Relaxed point defects in HgS2Li2 (C2/m)

Each is one defect in a periodic cell, named by the atoms that it adds and removes. Nearby atoms may have rearranged, and its site needn't be the most stable one. Unless it was free, the lattice is the bulk crystal's, which may come from another functional.

One Li vacancy (Hg24Li47S48, charge -1), relaxed in r2SCAN+rVV10:
119
Lattice="-13.5963 0 0.8495 3.2287 0 -13.4828 1.6144 -13.0031 -6.7414" pbc="T T T"
S 3.032 -10.824 -18.26
S -3.771 -10.854 -17.818
Li 2.075 -8.666 -17.658
Li -1.32 -10.838 -17.461
Li -4.718 -8.684 -17.24
Li -8.093 -10.993 -16.828
Li 2.532 -10.83 -15.827
Li 2.578 -6.491 -15.801
Li -0.834 -8.664 -15.612
Li -4.238 -10.858 -15.365
Li -4.217 -6.499 -15.402
S 1.608 -8.648 -15.219
S 1.649 -4.315 -15.217
Li -7.634 -8.647 -15.145
S -1.761 -10.834 -15.014
S -1.758 -6.491 -15.014
S -5.163 -8.665 -14.795
S -5.153 -4.327 -14.825
S -8.567 -6.47 -14.587
S -8.665 -10.703 -14.48
Hg 3.22 -4.276 -13.442
Hg -0.139 -10.832 -13.285
Hg -0.149 -6.518 -13.276
Hg -0.174 -2.155 -13.264
Hg -3.585 -4.332 -13.059
Hg -3.586 0 -13.054
Hg -3.569 -8.678 -13.047
Hg -6.925 -10.951 -12.912
Hg -6.983 -6.48 -12.833
Hg -7.002 -2.131 -12.813
Hg -10.288 -8.725 -12.702
S 1.456 -10.828 -11.54
S 1.42 -6.49 -11.509
S 1.416 -2.18 -11.518
S -1.961 -8.673 -11.309
S -1.994 -4.331 -11.311
S -1.981 0 -11.314
S -5.344 -10.847 -11.134
S -5.372 -6.491 -11.101
S -5.386 -2.15 -11.076
S -8.745 -0.002 -10.967
Li 0.504 -8.671 -10.932
S -8.756 -8.631 -10.891
Li 0.459 -4.338 -10.916
Li 0.504 -0.001 -10.923
S -8.788 -4.269 -10.842
Li -2.904 -10.854 -10.73
Li -2.917 -6.506 -10.718
Li -2.936 -2.165 -10.719
Li -6.319 -8.688 -10.547
Li -6.333 -4.319 -10.498
Li -6.369 0 -10.444
Li -9.679 -10.825 -10.334
Li -9.72 -6.479 -10.306
Li -9.709 -2.013 -10.088
Li 0.988 -10.842 -9.102
Li 0.962 -6.512 -9.059
Li 0.917 -2.172 -9.086
Li -2.418 -8.68 -8.865
Li -2.45 -4.338 -8.869
Li -2.443 0 -8.874
Li -5.82 -10.84 -8.687
Li -5.832 -6.504 -8.66
Li -5.855 -2.144 -8.623
Li -9.219 -8.675 -8.461
S 0.034 -8.688 -8.475
S -0.007 -4.355 -8.477
S 0.007 0 -8.491
Li -9.25 -4.356 -8.403
S -3.369 -10.847 -8.281
S -3.373 -6.512 -8.272
S -3.377 -2.169 -8.271
S -6.768 -8.675 -8.085
S -6.778 -4.338 -8.052
S -6.828 0.001 -7.979
S -10.154 -10.837 -7.876
S -10.183 -6.533 -7.845
S -10.279 -2.299 -7.739
Hg 1.606 -8.729 -6.702
Hg -1.789 -10.849 -6.522
Hg -1.763 -6.485 -6.535
Hg -1.755 -2.171 -6.543
Hg -5.107 -0.001 -6.364
Hg -5.199 -8.67 -6.319
Hg -5.184 -4.325 -6.305
Hg -8.538 -2.054 -6.172
Hg -8.613 -10.872 -6.074
Hg -8.598 -6.522 -6.092
Hg -11.903 -4.278 -5.961
Hg -11.884 -0.001 -5.987
S -0.193 -6.512 -4.767
S -0.158 -2.176 -4.799
S -3.608 -8.671 -4.571
S -3.575 -4.33 -4.568
S -3.535 0 -4.588
S -6.986 -6.512 -4.36
S -6.958 -2.158 -4.394
S -10.371 -4.372 -4.15
Li -1.11 -4.332 -4.191
S -10.357 0 -4.172
Li -1.093 0 -4.216
S -10.402 -8.736 -4.102
Li -4.531 -6.496 -3.978
Li -4.519 -2.15 -3.988
Li -7.934 -4.316 -3.805
Li -7.905 -0.001 -3.786
Li -11.332 -6.525 -3.565
Li -11.293 -2.178 -3.592
Li -0.626 -2.161 -2.361
Li -4.032 -4.322 -2.123
Li -4.025 0 -2.148
Li -7.434 -2.163 -1.946
S -1.585 0 -1.782
Li -10.832 -4.328 -1.72
Li -10.831 0 -1.732
S -4.984 -2.155 -1.54
S -8.383 0 -1.339
S -11.769 -2.167 -1.135
Hg -13.543 -0.001 0.773
